Relaxed structures from a DFT study of the reaction Ga-O + H2 → Ga-H + H-O of one molecule with one Ga-O bond in amorphous InGaZnO4

They can include metastable forms, forms that only their symmetry keeps from distorting, and reference structures, such as a clean host or a free molecule. Many lattices were held, and may come from another functional. Learned potentials proposed many of the starting structures, and made any amorphous part.

A cell of the film with the gas or its products, at a minimum along the reaction's path (15 Ga, 2 H, 15 In, 60 O and 15 Zn atoms), relaxed in r2SCAN+rVV10:
107
Lattice="10.7623 0.0658 0.0979 0.0632 10.8061 0.1781 0.0955 0.1814 10.9394" pbc="T T T"
In 9.892 1.939 0.231
O 7.674 8.41 0.337
O 3.675 2.337 0.403
O 2.812 10.6 0.362
In 6.441 4.642 0.607
O 8.524 0.381 0.704
O 6.409 2.569 0.806
H 1.921 2.625 0.977
O 0.258 6.18 0.979
O 0.08 8.879 0.984
Ga 4.096 0.702 1.092
H 1.218 2.897 1.134
In 3.819 6.889 1.101
Ga 9.451 5.208 1.281
O 5.703 10.622 1.54
O 10.213 3.538 1.555
O 2.921 4.909 1.718
O 0.131 0.855 1.884
O 5.778 6.333 1.885
Zn 7.375 7.519 2.001
In 1.615 10.07 2.021
O 2.63 8.175 2.267
Zn 3.429 3.031 2.466
O 7.691 4.168 2.468
Ga 6.757 2.554 2.611
O 8.904 6.44 2.643
O 3.22 0.98 2.708
Zn 10.668 7.548 2.716
In 9.116 10.678 2.863
O 7.564 9.085 3.219
In 10.797 2.553 3.435
O 5.175 3.278 3.359
Zn 6.09 10.326 3.447
O 7.315 1.065 3.526
Zn 2.027 5.178 3.508
Zn 5.37 5.387 3.519
O 1.907 3.25 3.912
Ga 8.376 5.176 3.964
O 10.026 9.036 4.007
O 0.938 6.638 4.142
O 3.7 5.911 4.215
Zn 2.753 7.893 4.151
O 1.708 9.995 4.266
Ga 3.212 0.15 4.369
O 9.911 0.935 4.467
O 9.791 4.121 4.46
O 4.638 9.73 4.453
O 6.751 5.026 4.904
Ga 8.223 8.557 4.91
Zn 5.54 3.356 5.29
O 8.875 6.786 5.326
Ga 10.847 10.15 5.415
Zn 8.126 1.102 5.476
O 6.519 7.964 5.592
O 3.551 1.21 5.768
Zn 2.486 2.8 5.813
Ga 10.701 6.792 5.788
O 3.437 7.933 5.921
Zn 3.842 5.791 6.106
Ga 5.03 8.945 6.167
O 8.738 9.893 6.154
O 6.654 2.206 6.316
Zn 9.956 3.89 6.339
O 4.089 3.751 6.524
In 7.122 6.25 6.615
O 0.517 8.238 6.575
O 6.067 10.361 6.843
O 9.071 2.244 6.854
O 0.962 3.03 7.002
O 0.613 10.709 7.005
O 10.589 5.567 7.157
In 5.024 1.242 7.364
O 5.26 5.996 7.536
O 2.53 5.768 7.603
O 8.085 4.775 7.751
In 2.483 7.8 7.77
Ga 7.65 2.973 7.913
In 7.668 9.718 8.032
In 10.528 1.482 8.108
Ga 1.254 4.526 8.084
O 4.381 8.721 8.158
Ga 10.834 9.304 8.247
O 7.553 7.591 8.374
In 4.52 4.307 8.612
O 3.552 0.876 8.718
O 5.973 2.768 8.808
In 9.284 6.015 9.02
O 9.476 10.348 9.016
In 5.596 7.331 9.188
O 1.66 9.115 9.207
O 2.626 3.733 9.341
O 10.307 7.786 9.43
O 8.728 2.391 9.459
O 0.178 4.708 9.604
Zn 3.532 9.854 9.634
O 6.595 10.738 9.617
O 0.798 1.582 9.806
Ga 2.632 1.872 9.933
Zn 7.096 1.592 10.329
O 5.085 5.583 10.282
O 2.516 6.914 10.399
Ga 0.895 7.841 10.648
O 8.344 5.545 10.842
O 4.89 8.559 10.796
Zn 9.33 9.69 10.894
In 1.781 4.984 10.967
Ga 6.336 9.694 11.116

A cell of the film after the reaction (15 Ga, 2 H, 15 In, 60 O and 15 Zn atoms), relaxed in r2SCAN+rVV10:
107
Lattice="10.7623 0.0658 0.0979 0.0632 10.8061 0.1781 0.0955 0.1814 10.9394" pbc="T T T"
In 9.985 1.958 0.201
In 1.574 4.575 0.176
H 4.935 2.497 0.331
O 7.601 8.44 0.338
O 2.686 10.682 0.437
O 3.956 2.276 0.472
H 1.657 2.685 0.574
In 6.472 4.765 0.595
O 8.535 0.43 0.68
O 6.408 2.658 0.731
O 0.236 6.126 1.055
In 3.75 6.831 1.064
O 10.779 8.88 1.074
Ga 3.997 0.568 1.234
Ga 9.413 5.189 1.341
O 10.251 3.543 1.545
O 5.686 10.633 1.557
O 2.934 4.875 1.779
O 0.113 0.842 1.882
O 5.743 6.373 1.89
Zn 7.332 7.572 2.017
In 1.492 9.992 2.045
O 2.614 8.175 2.25
O 7.711 4.196 2.439
Zn 3.385 3.051 2.54
Ga 6.745 2.602 2.568
O 8.844 6.473 2.663
Zn 10.612 7.526 2.744
O 3.209 1.062 2.805
In 9.081 10.717 2.856
O 7.545 9.133 3.227
In 0.058 2.492 3.296
O 5.186 3.308 3.35
O 7.294 1.117 3.493
Zn 2 5.199 3.537
Zn 5.348 5.408 3.521
Zn 6.076 10.367 3.484
O 1.882 3.274 3.97
Ga 8.361 5.202 3.988
O 10.005 9.06 3.995
Zn 2.746 7.898 4.137
O 3.683 5.954 4.205
O 0.911 6.654 4.166
O 1.675 10.004 4.272
Ga 3.163 0.16 4.436
O 9.793 4.143 4.413
O 9.893 0.965 4.46
O 4.607 9.764 4.452
O 6.738 5.037 4.905
Ga 8.203 8.575 4.908
Zn 5.556 3.342 5.288
O 8.857 6.808 5.345
Ga 10.802 10.165 5.416
Zn 8.103 1.138 5.465
O 6.491 7.984 5.572
Ga 10.683 6.788 5.82
O 3.499 1.172 5.875
Zn 2.494 2.803 5.85
O 3.404 7.965 5.916
Zn 3.814 5.806 6.085
O 8.709 9.927 6.134
Ga 4.998 8.96 6.166
O 6.621 2.183 6.346
Zn 10.03 3.873 6.274
O 4.095 3.783 6.478
In 7.09 6.281 6.623
O 0.492 8.222 6.617
O 9.046 2.303 6.817
O 6.032 10.368 6.853
O 0.959 3.027 7.013
O 0.583 10.685 7.009
O 10.556 5.538 7.164
In 5 1.223 7.461
O 5.211 6.052 7.521
O 2.496 5.763 7.568
O 7.983 4.814 7.807
In 2.457 7.791 7.767
Ga 7.627 2.997 7.914
In 7.641 9.726 8.02
In 10.475 1.481 8.059
Ga 1.268 4.508 8.123
O 4.325 8.76 8.16
Ga 10.818 9.291 8.288
O 7.5 7.623 8.373
In 4.516 4.342 8.569
O 5.95 2.793 8.823
O 3.56 0.918 8.877
In 9.289 5.971 9.01
O 9.435 10.329 9.012
In 5.547 7.379 9.18
O 2.676 3.71 9.319
O 1.638 9.055 9.255
O 8.745 2.41 9.432
O 10.264 7.759 9.451
O 0.153 4.648 9.604
O 6.568 10.767 9.613
O 0.754 1.438 9.722
Zn 3.435 9.886 9.666
Ga 2.536 1.922 10.041
Zn 7.203 1.561 10.339
O 5.078 5.616 10.274
O 2.429 6.745 10.426
Ga 0.847 7.718 10.674
O 4.787 8.596 10.799
O 8.376 5.59 10.856
Zn 9.291 9.676 10.892
Ga 6.258 9.711 11.096

A cell of the film with the gas or its products, at a minimum along the reaction's path (15 Ga, 2 H, 15 In, 60 O and 15 Zn atoms), relaxed in r2SCAN+rVV10:
107
Lattice="10.9419 -0.1545 -0.3054 -0.1543 10.8275 0.1585 -0.3011 0.157 10.7519" pbc="T T T"
Zn 6.957 0.853 -0.078
In 5.322 5.458 0.136
O 7.397 9.791 0.073
O 1.682 9.287 0.461
O 0.299 3.562 0.566
Zn 5.567 8.634 0.641
In 10.152 1.271 0.98
O 1.602 6.091 0.952
O 8.734 7.273 1
Ga 2.897 10.781 0.959
O 2.932 1.913 1.218
O 4.269 7.077 1.179
O 4.598 10.243 1.286
O 6.269 1.84 1.409
O 9.94 10.065 1.437
Ga 4.664 2.772 1.453
O 9.104 3.126 1.6
Ga 8.38 9.083 1.558
O 4.81 4.537 2.149
In 0.542 8.931 2.352
O 6.719 8.942 2.466
In 0.109 4.155 2.58
In 3.022 6.058 2.591
Zn 7.713 2.525 2.717
O 2.045 10.511 2.744
In 5.82 0.048 2.79
Ga 8.854 6.582 2.764
O 0.245 2.049 3.122
In 2.345 1.697 3.234
O 7.12 6.326 3.326
O 1.918 7.706 3.309
O 9.672 8.212 3.257
O 7.721 0.649 3.393
O 4.476 1.699 3.404
O 2.105 4.267 3.398
O 10.073 5.397 3.387
Ga 5.775 5 3.698
Ga 6.102 7.894 3.872
O 4.678 6.616 4.023
O 6.846 3.557 4.055
Zn 2.856 9.205 4.112
O 4.76 9.444 4.39
Zn 10.432 8.899 4.959
In 5.511 2.341 5.107
O 9.805 10.701 5.132
Ga 8.226 0.492 5.221
O 4.579 4.271 5.21
O 2.072 1.912 5.279
In -0.159 1.982 5.272
Zn 10.305 5.647 5.322
O 8.797 2.308 5.378
In 2.446 4.041 5.53
O 1.493 9.508 5.529
O 6.751 8.151 5.598
O 6.361 0.477 5.738
O 0.305 4.083 5.908
Zn 4.217 6.595 5.879
O 8.408 5.403 6.085
O 10.621 7.335 6.231
H 8.42 8.886 6.28
Ga 5.12 9.676 6.282
Ga 8.246 3.626 6.524
O 2.446 5.96 6.455
In 1.931 0.329 6.736
Ga 7.342 6.777 6.699
H 9.018 9.154 6.655
O 4.01 0.158 6.944
O 3.881 8.23 6.892
O 6.527 3.044 6.988
In 1.719 7.926 7.053
Zn 5.167 4.378 7.269
O 5.672 6.212 7.319
O 0.358 1.586 7.41
O 8.367 0.319 7.458
O 3.482 3.486 7.545
Zn 6.68 1.193 7.668
Zn 0.222 3.539 7.772
O 5.919 9.333 7.992
O 9.275 3.34 8.076
Zn 2.663 5.182 8.305
O 8.106 7.349 8.31
Zn 10.121 7.346 8.256
O 1.425 9.661 8.322
Zn 9.697 1.333 8.424
Ga 4.95 7.719 8.551
In 7.823 9.48 8.882
Ga 4.021 10.607 8.934
O 1.025 6.889 9.01
O 5.469 1.126 9.118
Zn 3.968 2.464 9.113
O 1.314 4.139 9.206
O 9.836 9.061 9.238
O 3.768 6.362 9.273
O 2.847 0.82 9.688
O 3.933 8.968 9.694
O 9.568 5.688 9.801
Ga 0.41 10.205 9.766
O 8.432 1.673 10.117
Ga 7.855 6.613 10.123
O 6.109 7.43 10.12
O 0.141 1.098 10.232
In 8.654 3.757 10.191
Ga 0.423 5.406 10.323
Zn 1.48 2.582 10.42
O 6.987 4.969 10.362
O 4.193 3.715 10.502
In 2.42 7.679 10.48

A cell of the film after the reaction (15 Ga, 2 H, 15 In, 60 O and 15 Zn atoms), relaxed in r2SCAN+rVV10:
107
Lattice="10.9419 -0.1545 -0.3054 -0.1543 10.8275 0.1585 -0.3011 0.157 10.7519" pbc="T T T"
Zn 6.971 0.876 -0.089
In 5.329 5.445 0.141
O 7.369 9.816 0.22
O 0.307 3.561 0.542
O 1.691 9.266 0.468
Zn 5.575 8.623 0.673
O 1.631 6.056 0.942
Ga 2.886 10.774 0.947
In 10.159 1.271 1.039
O 8.71 7.275 1.011
O 2.919 1.901 1.218
O 4.301 7.063 1.178
O 4.58 10.225 1.277
O 6.239 1.858 1.377
Ga 4.634 2.769 1.441
O 9.957 10.053 1.415
O 9.113 3.175 1.602
Ga 8.39 9.099 1.702
O 4.827 4.517 2.15
In 0.534 8.944 2.37
In 0.143 4.205 2.543
O 6.686 8.896 2.514
Zn 7.674 2.55 2.639
In 3.037 6.055 2.596
O 2.048 10.501 2.748
In 5.794 0.027 2.767
Ga 8.832 6.562 2.761
O 7.8 0.576 3.111
O 0.28 2.12 3.096
In 2.347 1.673 3.243
O 7.108 6.276 3.341
O 1.898 7.696 3.289
O 9.585 8.232 3.261
O 4.48 1.682 3.379
O 2.121 4.289 3.413
O 10.097 5.427 3.382
Ga 5.781 4.947 3.716
Ga 6.071 7.841 3.89
O 4.652 6.571 4.033
O 6.869 3.496 4.071
Zn 2.855 9.179 4.11
O 4.751 9.418 4.375
Ga 8.344 0.264 4.843
O 10.07 10.75 4.791
Zn 10.445 8.902 4.981
In 5.489 2.296 5.11
O 4.608 4.243 5.219
O 2.103 1.922 5.293
In -0.133 2.036 5.256
Zn 10.27 5.652 5.326
O 8.779 2.089 5.405
In 2.465 4.044 5.534
O 6.38 0.449 5.636
O 6.666 8.057 5.63
O 1.546 9.448 5.558
O 0.296 4.094 5.907
Zn 4.253 6.565 5.909
H 8.193 9.751 5.919
O 8.398 5.315 6.072
O 10.575 7.364 6.224
Ga 5.153 9.643 6.257
Ga 8.239 3.509 6.458
O 2.462 5.941 6.485
In 1.926 0.307 6.728
Ga 7.357 6.718 6.693
O 4.02 0.133 6.937
O 3.908 8.205 6.91
O 6.535 2.964 6.989
In 1.727 7.9 7.068
H 8.446 10.57 7.111
Zn 5.215 4.326 7.286
O 0.337 1.562 7.406
O 5.69 6.161 7.36
Zn 6.631 1.063 7.544
O 3.51 3.46 7.546
O 8.391 0.216 7.805
Zn 0.214 3.534 7.764
O 9.262 3.297 8.049
O 5.94 9.363 8
Zn 10.129 7.382 8.243
Zn 2.724 5.137 8.329
O 8.137 7.303 8.286
O 1.377 9.648 8.324
Zn 9.778 1.375 8.531
Ga 4.955 7.713 8.539
Ga 4.043 10.59 8.928
O 1.017 6.888 9.012
O 5.512 1.099 9.091
Zn 4.008 2.434 9.114
In 7.732 9.297 9.126
O 1.32 4.13 9.181
O 3.784 6.361 9.292
O 9.807 9.023 9.298
O 2.877 0.811 9.681
O 3.945 8.952 9.694
O 9.57 5.66 9.822
Ga 0.383 10.168 9.793
Ga 7.885 6.569 10.143
O 6.174 7.483 10.08
O 8.467 1.67 10.165
In 8.662 3.744 10.192
O 0.182 1.073 10.28
Ga 0.437 5.398 10.301
Zn 1.498 2.589 10.419
O 6.974 4.956 10.368
O 4.153 3.721 10.49
In 2.43 7.67 10.486

A cell of the film with the gas or its products, at a minimum along the reaction's path (15 Ga, 2 H, 15 In, 60 O and 15 Zn atoms), relaxed in r2SCAN+rVV10:
107
Lattice="10.7623 0.0658 0.0979 0.0632 10.8061 0.1781 0.0955 0.1814 10.9394" pbc="T T T"
In 1.621 4.689 0.142
Ga 6.193 9.544 0.237
In 9.949 2.001 0.264
O 7.654 8.467 0.391
O 2.803 10.607 0.367
O 3.232 2.409 0.617
In 6.455 4.656 0.586
O 8.543 0.457 0.73
O 6.318 2.587 0.784
O 0.24 6.232 1.02
O 0.072 8.91 0.991
Ga 4.001 0.771 1.15
In 3.783 6.875 1.086
Ga 9.482 5.193 1.296
O 10.566 3.636 1.467
O 5.625 10.666 1.591
O 2.888 4.957 1.777
O 0.139 0.885 1.897
O 5.79 6.305 1.873
Zn 7.366 7.521 2.021
In 1.61 10.071 2.038
O 2.64 8.194 2.277
O 7.861 4.047 2.412
Zn 3.342 3.05 2.527
Ga 6.741 2.543 2.583
O 8.88 6.419 2.653
Zn 10.64 7.567 2.732
O 3.174 0.955 2.793
In 9.101 10.703 2.886
O 7.535 9.098 3.233
In 0.091 2.499 3.326
O 5.176 3.304 3.326
O 7.292 1.069 3.526
Zn 2.005 5.228 3.547
Zn 5.338 5.4 3.511
Zn 6.047 10.327 3.471
Ga 8.389 5.136 3.947
O 1.913 3.296 3.969
O 9.995 9.056 4.013
O 3.697 5.963 4.219
O 0.919 6.681 4.167
Zn 2.744 7.928 4.172
O 1.678 9.967 4.3
Ga 3.175 0.122 4.436
O 9.911 0.964 4.473
O 9.83 4.125 4.455
O 4.621 9.729 4.511
O 6.762 5.027 4.859
Ga 8.201 8.573 4.92
Zn 5.536 3.363 5.263
O 8.866 6.806 5.337
Ga 10.816 10.159 5.438
Zn 8.117 1.131 5.474
O 6.505 7.986 5.622
O 3.51 1.218 5.805
Ga 10.684 6.818 5.811
Zn 2.469 2.82 5.857
O 3.407 7.947 5.962
Zn 3.843 5.83 6.099
Ga 5.01 8.95 6.22
O 8.718 9.921 6.158
O 6.638 2.216 6.298
Zn 9.962 3.907 6.344
O 4.089 3.78 6.491
In 7.122 6.256 6.601
O 0.498 8.252 6.614
O 9.043 2.273 6.866
O 6.035 10.377 6.904
O 0.94 3.042 7.031
O 0.594 10.723 7.022
O 10.596 5.583 7.171
In 4.99 1.288 7.36
O 5.261 6.039 7.525
O 2.552 5.746 7.619
O 8.088 4.798 7.744
In 2.47 7.775 7.821
Ga 7.624 3.006 7.918
In 7.663 9.73 8.049
In 10.493 1.495 8.109
Ga 1.248 4.536 8.12
O 4.36 8.728 8.196
Ga 10.832 9.321 8.281
O 7.558 7.6 8.386
In 4.466 4.371 8.582
O 3.488 0.915 8.715
O 5.94 2.84 8.762
In 9.283 6.034 9.022
O 9.468 10.373 9.037
In 5.61 7.356 9.205
O 1.653 9.106 9.236
O 2.609 3.727 9.349
O 8.736 2.455 9.486
O 10.282 7.811 9.463
O 0.166 4.727 9.621
Zn 3.497 9.878 9.636
O 6.642 10.735 9.663
O 0.752 1.546 9.803
Ga 2.552 1.882 9.968
H 4.957 1.154 10.148
O 5.087 5.598 10.273
Zn 7.23 1.563 10.388
O 2.47 6.841 10.405
H 5.094 1.789 10.543
Ga 0.881 7.815 10.678
O 4.881 8.559 10.822
O 8.371 5.531 10.857
Zn 9.323 9.709 10.914

A cell of the film with the gas or its products, at a minimum along the reaction's path (15 Ga, 2 H, 15 In, 60 O and 15 Zn atoms), relaxed in r2SCAN+rVV10:
107
Lattice="10.7623 0.0658 0.0979 0.0632 10.8061 0.1781 0.0955 0.1814 10.9394" pbc="T T T"
In 1.574 4.699 0.132
In 9.807 2.014 0.241
H 3.856 3.115 0.24
Ga 6.255 9.469 0.213
O 2.772 10.736 0.313
O 7.725 8.401 0.358
O 3.208 2.489 0.605
In 6.488 4.64 0.61
O 8.474 0.438 0.763
O 6.062 2.596 0.907
Ga 4.236 0.736 0.969
O 0.251 6.259 1.003
O 0.094 8.936 0.965
In 3.795 6.862 1.073
Ga 9.502 5.222 1.27
O 10.544 3.647 1.44
O 2.914 4.913 1.736
O 5.647 10.389 1.666
O 0.124 0.914 1.872
O 5.811 6.309 1.863
Zn 7.403 7.518 2.02
In 1.636 10.121 1.98
O 2.643 8.214 2.235
O 7.848 3.988 2.399
O 3.392 0.965 2.646
Ga 6.696 2.521 2.65
Zn 3.388 2.992 2.654
O 8.902 6.385 2.658
Zn 10.686 7.585 2.721
In 9.105 10.7 2.891
In 0.058 2.508 3.306
O 7.612 9.057 3.259
O 5.176 3.337 3.417
Zn 2.036 5.22 3.502
Zn 5.368 5.41 3.511
Zn 6.093 10.241 3.519
O 7.274 1.043 3.57
O 1.898 3.278 3.947
Ga 8.397 5.095 3.926
O 10.065 9.062 4.011
O 0.941 6.653 4.135
Zn 2.833 7.948 4.127
O 3.712 5.985 4.172
O 1.735 10.082 4.209
Ga 3.275 0.167 4.321
O 9.912 0.967 4.489
O 9.79 4.064 4.501
O 4.614 9.661 4.507
O 6.785 5.026 4.854
Ga 8.255 8.551 4.947
Zn 5.569 3.361 5.325
O 8.905 6.793 5.346
Ga 0.128 10.107 5.278
Zn 8.137 1.113 5.52
O 6.536 7.979 5.629
O 3.623 1.279 5.681
Zn 2.485 2.809 5.832
Ga 10.728 6.779 5.792
O 3.412 7.904 5.953
Zn 3.841 5.838 6.068
Ga 5.023 8.92 6.229
O 8.764 9.899 6.175
O 6.679 2.222 6.351
Zn 9.882 3.876 6.403
O 4.071 3.817 6.457
In 7.151 6.238 6.589
O 0.562 8.194 6.606
O 6.065 10.366 6.867
O 9.056 2.202 7.011
O 0.962 3.015 7.003
O 0.702 10.651 6.965
O 10.624 5.547 7.156
In 4.995 1.239 7.354
O 5.287 6.022 7.505
O 8.122 4.749 7.707
O 2.585 5.708 7.657
In 2.493 7.748 7.826
In 10.634 1.415 8.034
Ga 7.599 2.976 8.002
In 7.699 9.707 8.037
Ga 1.246 4.508 8.108
O 4.395 8.702 8.167
Ga 10.861 9.271 8.247
O 7.59 7.561 8.376
In 4.422 4.374 8.534
O 3.4 0.866 8.597
O 5.836 2.786 8.77
In 9.284 6.029 9.004
O 9.537 10.371 9.01
In 5.633 7.312 9.192
O 1.687 9.107 9.231
O 2.599 3.659 9.36
O 10.33 7.779 9.421
O 0.148 4.7 9.599
Zn 3.553 9.868 9.625
O 6.673 10.656 9.633
O 8.443 2.562 9.686
O 0.67 1.586 9.807
Ga 2.5 1.774 9.906
O 5.102 5.533 10.264
H 5.014 1.159 10.449
Zn 6.862 1.616 10.373
O 2.477 6.826 10.391
Ga 0.902 7.841 10.657
O 4.885 8.529 10.777
O 8.374 5.549 10.851
Zn 9.326 9.767 10.908

A cell of the film after the reaction (15 Ga, 2 H, 15 In, 60 O and 15 Zn atoms), relaxed in r2SCAN+rVV10:
107
Lattice="10.7623 0.0658 0.0979 0.0632 10.8061 0.1781 0.0955 0.1814 10.9394" pbc="T T T"
In 9.892 2.008 0.175
In 1.615 4.584 0.191
O 7.704 8.411 0.322
O 2.836 10.665 0.367
In 6.488 4.677 0.609
O 8.593 0.41 0.703
O 2.119 2.501 0.793
O 6.457 2.605 0.803
Ga 4.203 0.787 0.985
O 0.271 6.145 1.029
In 3.818 6.822 1.042
O 0.104 8.84 0.966
H 1.457 1.912 1.238
Ga 9.452 5.193 1.33
O 10.365 3.57 1.512
O 5.718 10.553 1.529
O 2.999 4.906 1.774
O 0.248 0.901 1.85
O 5.82 6.344 1.869
Zn 7.404 7.549 2
In 1.641 10.004 1.967
O 2.668 8.14 2.242
O 7.813 4.152 2.463
Ga 6.794 2.578 2.614
Zn 3.388 3.059 2.571
O 3.496 1.079 2.669
O 8.914 6.464 2.665
Zn 10.696 7.537 2.731
In 9.158 10.698 2.848
O 7.622 9.101 3.22
In 0.05 2.529 3.329
O 5.227 3.344 3.337
Zn 6.11 10.311 3.416
O 7.331 1.071 3.509
Zn 2.064 5.2 3.54
Zn 5.406 5.423 3.51
O 1.909 3.265 3.969
Ga 8.416 5.198 3.986
O 10.087 9.066 4.003
Zn 2.855 7.891 4.125
O 3.745 5.929 4.23
O 0.972 6.65 4.155
O 1.769 10.085 4.179
Ga 3.303 0.182 4.293
O 9.937 0.956 4.427
O 4.662 9.69 4.429
O 9.846 4.162 4.473
O 6.789 5.041 4.898
Ga 8.258 8.574 4.914
Zn 5.569 3.366 5.273
O 8.922 6.81 5.348
Ga 0.158 10.123 5.263
Zn 8.12 1.092 5.451
O 6.548 7.975 5.591
O 3.571 1.193 5.743
Ga 10.749 6.778 5.81
Zn 2.494 2.768 5.855
O 3.446 7.924 5.928
Zn 3.876 5.779 6.107
O 8.735 9.927 6.137
Ga 5.038 8.938 6.167
O 6.649 2.195 6.309
Zn 10.002 3.896 6.355
O 4.114 3.732 6.503
In 7.161 6.265 6.615
O 0.587 8.201 6.605
O 9.07 2.255 6.801
O 6.05 10.365 6.849
O 0.979 2.998 7.036
O 0.637 10.675 6.973
O 10.658 5.551 7.184
In 5 1.247 7.373
O 5.299 5.985 7.522
O 2.603 5.699 7.644
O 8.123 4.768 7.728
In 2.513 7.739 7.794
Ga 7.641 2.973 7.878
In 10.485 1.433 8.046
In 7.669 9.713 8.012
Ga 1.314 4.471 8.145
O 4.398 8.697 8.154
Ga 10.876 9.268 8.251
O 7.576 7.589 8.37
In 4.513 4.316 8.589
O 3.504 0.871 8.717
O 5.968 2.77 8.794
In 9.339 5.964 9.018
O 9.49 10.301 8.984
In 5.627 7.319 9.175
O 1.694 9.056 9.233
O 8.698 2.376 9.419
O 2.701 3.636 9.376
O 10.333 7.739 9.431
O 0.192 4.604 9.624
Zn 3.542 9.849 9.622
O 6.604 10.731 9.612
O 0.698 1.429 9.746
Ga 2.501 1.794 9.955
Zn 7.08 1.597 10.307
O 5.118 5.57 10.276
O 2.481 6.745 10.404
Ga 0.907 7.732 10.659
O 8.397 5.523 10.845
O 4.882 8.534 10.774
H 4.503 2.117 10.887
Zn 9.363 9.697 10.882
Ga 6.341 9.661 11.095

A cell of the film with the gas or its products, at a minimum along the reaction's path (15 Ga, 2 H, 15 In, 60 O and 15 Zn atoms), relaxed in r2SCAN+rVV10:
107
Lattice="10.7623 0.0658 0.0979 0.0632 10.8061 0.1781 0.0955 0.1814 10.9394" pbc="T T T"
In 1.588 4.712 0.212
In 9.953 1.981 0.339
Ga 6.203 9.537 0.292
O 7.662 8.458 0.44
O 2.833 10.583 0.496
O 3.442 2.397 0.622
In 6.449 4.59 0.597
O 8.547 0.458 0.822
O 6.299 2.546 0.882
O 0.214 6.237 1.08
O 0.08 8.919 1.06
Ga 4.053 0.765 1.222
In 3.8 6.831 1.159
Ga 9.47 5.166 1.369
O 10.595 3.631 1.527
O 5.675 10.68 1.64
O 2.878 4.915 1.843
O 5.83 6.199 1.903
O 0.167 0.888 1.976
Zn 7.392 7.488 2.057
In 1.623 10.062 2.131
O 2.596 8.145 2.351
O 7.921 4.007 2.475
Zn 3.382 3.042 2.573
Ga 6.775 2.532 2.663
O 8.886 6.402 2.731
Zn 10.658 7.551 2.798
O 3.211 0.984 2.865
H 4.741 8.475 2.852
H 5.318 8.028 3.032
In 9.142 10.7 2.967
O 7.58 9.094 3.287
In 0.115 2.497 3.408
O 5.208 3.274 3.423
Zn 6.113 10.358 3.544
O 7.344 1.077 3.624
Zn 2.026 5.2 3.638
Zn 5.355 5.352 3.568
Ga 8.406 5.107 4.012
O 1.946 3.274 4.051
O 10.043 9.05 4.084
O 0.935 6.661 4.249
O 3.721 5.948 4.278
Zn 2.684 7.909 4.259
O 1.724 9.982 4.387
Ga 3.198 0.187 4.534
O 9.861 4.125 4.536
O 9.947 0.959 4.56
O 4.693 9.87 4.647
O 6.786 5.008 4.927
Ga 8.227 8.573 4.985
Zn 5.555 3.338 5.36
O 8.883 6.812 5.412
Ga 10.848 10.157 5.525
Zn 8.145 1.119 5.574
O 6.518 7.983 5.661
Ga 10.694 6.828 5.889
O 3.5 1.21 5.975
Zn 2.493 2.833 5.952
O 3.45 7.966 6.002
Zn 3.87 5.841 6.163
O 8.757 9.907 6.235
Ga 5.05 8.973 6.285
O 6.653 2.209 6.418
Zn 9.97 3.916 6.429
O 4.11 3.799 6.571
In 7.136 6.257 6.657
O 0.527 8.27 6.675
O 9.068 2.273 6.954
O 6.105 10.367 6.991
O 0.957 3.065 7.116
O 0.618 10.732 7.114
O 10.6 5.599 7.248
In 5.046 1.242 7.504
O 5.282 6.037 7.59
O 2.559 5.779 7.674
O 8.098 4.797 7.812
In 2.496 7.811 7.859
Ga 7.648 3.004 8.015
In 7.707 9.728 8.147
In 10.531 1.515 8.199
Ga 1.26 4.57 8.192
O 4.382 8.745 8.259
Ga 10.857 9.332 8.364
O 7.572 7.598 8.453
In 4.487 4.355 8.656
O 3.623 0.915 8.922
O 5.973 2.829 8.907
In 9.283 6.049 9.095
O 9.493 10.383 9.128
In 5.616 7.353 9.263
O 1.685 9.111 9.31
O 2.614 3.756 9.431
O 10.305 7.817 9.52
O 8.738 2.44 9.579
O 0.16 4.738 9.68
O 6.616 10.753 9.734
Zn 3.529 9.868 9.76
O 0.803 1.568 9.895
Ga 2.61 1.919 10.054
O 5.082 5.597 10.325
Zn 7.14 1.591 10.438
O 2.474 6.842 10.498
Ga 0.892 7.829 10.75
O 8.366 5.516 10.921
O 4.891 8.537 10.902
Zn 9.33 9.731 11.009
